Relaxed crystal structures

FeCrO3 (Pna21), relaxed in r2SCAN+U:
{"group": "Pna2_1", "cell": {"a": 5.105, "b": 8.703, "c": 9.384}, "sites": [["Cr", "4a", 0.1775, 0.0145, 0], ["Fe", "4a", 0.1834, 0.3476, 0.2082], ["Fe", "4a", 0.189, 0.3505, 0.8102], ["Cr", "4a", 0.1868, 0.6651, 0.9956], ["O", "4a", -0.0307, 0.8319, 0.3696], ["O", "4a", -0.0114, 0.5183, 0.8742], ["O", "4a", 0.0264, 0.8351, 0.8829], ["O", "4a", 0.1514, 0.3375, 0.6066], ["O", "4a", 0.1506, 0.0018, 0.6014], ["O", "4a", 0.1608, 0.6645, 0.6294]]}
